Relaxed structures: P63/mmc WSe2(0001) on R-3 MgPSe3(0001)

4 cells of WSe2(0001) on 1 of MgPSe3(0001), with [2-1-10] along [1-210]; the film is strained by −3.1% and −3.1% in the plane and +2.0% along its normal. The learned potential PET-MAD placed the film on the substrate, for up to three pairs of terminations. DFT then relaxed up to 6 Å on each side of the interface, with the rest of the substrate held and the rest of the film rigid, and the same atoms of each slab alone.

The strained slab of P63/mmc WSe2(0001) alone (32 Se and 16 W atoms), relaxed in r2SCAN+rVV10:
48
Lattice="6.3918 0 0 -3.1959 5.5354 0 0 0 38.4" pbc="T T F"
Se 1.711 1.007 7.433
Se 4.907 1.007 7.433
Se 0.113 3.775 7.433
Se 3.308 3.775 7.433
W 0.113 0.084 9.136
W 3.309 0.084 9.136
W -1.485 2.852 9.136
W 1.711 2.852 9.136
Se 1.711 1.007 10.841
Se 4.907 1.007 10.841
Se 0.113 3.775 10.841
Se 3.309 3.775 10.841
Se 0.105 0.081 14.16
Se 3.301 0.081 14.16
Se -1.493 2.849 14.16
Se 1.703 2.849 14.16
W 1.703 1.004 15.864
W 4.899 1.004 15.864
W 0.105 3.772 15.864
W 3.301 3.772 15.864
Se 0.105 0.082 17.567
Se 3.301 0.082 17.567
Se -1.493 2.85 17.567
Se 1.703 2.85 17.567
Se 1.695 1.005 20.832
Se 4.891 1.005 20.832
Se 0.097 3.772 20.832
Se 3.293 3.772 20.832
W 0.097 0.082 22.536
W 3.293 0.082 22.536
W -1.501 2.85 22.536
W 1.695 2.85 22.536
Se 1.695 1.005 24.24
Se 4.891 1.005 24.24
Se 0.098 3.772 24.24
Se 3.293 3.772 24.24
Se 0.102 0.07 27.576
Se 3.298 0.07 27.576
Se -1.496 2.838 27.576
Se 1.7 2.838 27.576
W 1.7 0.994 29.277
W 4.896 0.994 29.277
W 0.102 3.762 29.277
W 3.298 3.762 29.277
Se 0.106 0.071 30.983
Se 3.302 0.071 30.983
Se -1.492 2.839 30.983
Se 1.704 2.839 30.983
